Relaxed structures: CsLi2Sb

In CsLi2Sb, every Sb atom was replaced by P or As. Each began in the structure of CsLi2Sb, and the atoms and the lattice relaxed within its symmetry.

CsLi2Sb (Pmmn), relaxed in LDA (GPAW):
{"group": "Pmmn", "origin": 2, "cell": {"a": 4.706, "b": 7.289, "c": 6.812}, "sites": [["Cs", "2a", 0.25, 0.25, 0.102], ["Li", "4e", 0.25, 0.0621, 0.5829], ["Sb", "2b", 0.25, 0.75, 0.356]]}

CsLi2P (Pmmn), relaxed in LDA (GPAW):
{"group": "Pmmn", "origin": 2, "cell": {"a": 4.29, "b": 6.688, "c": 6.486}, "sites": [["Cs", "2a", 0.25, 0.25, 0.0914], ["Li", "4e", 0.25, 0.0632, 0.5792], ["P", "2b", 0.25, 0.75, 0.371]]}

CsLi2P (Pmmn), relaxed in r2SCAN (VASP):
{"group": "Pmmn", "origin": 2, "cell": {"a": 4.352, "b": 6.932, "c": 6.646}, "sites": [["Cs", "2a", 0.25, 0.25, 0.0889], ["Li", "4e", 0.25, 0.067, 0.5713], ["P", "2b", 0.25, 0.75, 0.3851]]}

CsLi2As (Pmmn), relaxed in LDA (GPAW):
{"group": "Pmmn", "origin": 2, "cell": {"a": 4.41, "b": 6.846, "c": 6.599}, "sites": [["As", "2b", 0.25, 0.75, 0.3652], ["Cs", "2a", 0.25, 0.25, 0.0933], ["Li", "4e", 0.25, 0.0625, 0.58]]}

CsLi2As (Pmmn), relaxed in r2SCAN (VASP):
{"group": "Pmmn", "origin": 2, "cell": {"a": 4.482, "b": 7.108, "c": 6.759}, "sites": [["As", "2b", 0.25, 0.75, 0.3799], ["Cs", "2a", 0.25, 0.25, 0.091], ["Li", "4e", 0.25, 0.0666, 0.5731]]}

CsLi2As (Pmmn), held on the lattice of CsLi2Sb, relaxed in PBEsol (VASP):
{"group": "Pmmn", "origin": 2, "cell": {"a": 4.779, "b": 7.426, "c": 6.939}, "sites": [["As", "2b", 0.25, 0.75, 0.3936], ["Cs", "2a", 0.25, 0.25, 0.0907], ["Li", "4e", 0.25, 0.0672, 0.5679]]}

CsLi2As (Pmmn), held on the lattice of CsLi2Sb, relaxed in LDA (GPAW):
{"group": "Pmmn", "origin": 2, "cell": {"a": 4.706, "b": 7.288, "c": 6.811}, "sites": [["As", "2b", 0.25, 0.75, 0.3885], ["Cs", "2a", 0.25, 0.25, 0.0888], ["Li", "4e", 0.25, 0.0668, 0.5688]]}

CsLi2As (Pmmn), held on the lattice of CsLi2Sb, relaxed in r2SCAN (VASP):
{"group": "Pmmn", "origin": 2, "cell": {"a": 4.816, "b": 7.543, "c": 7.059}, "sites": [["As", "2b", 0.25, 0.75, 0.4047], ["Cs", "2a", 0.25, 0.25, 0.0878], ["Li", "4e", 0.25, 0.0695, 0.5621]]}
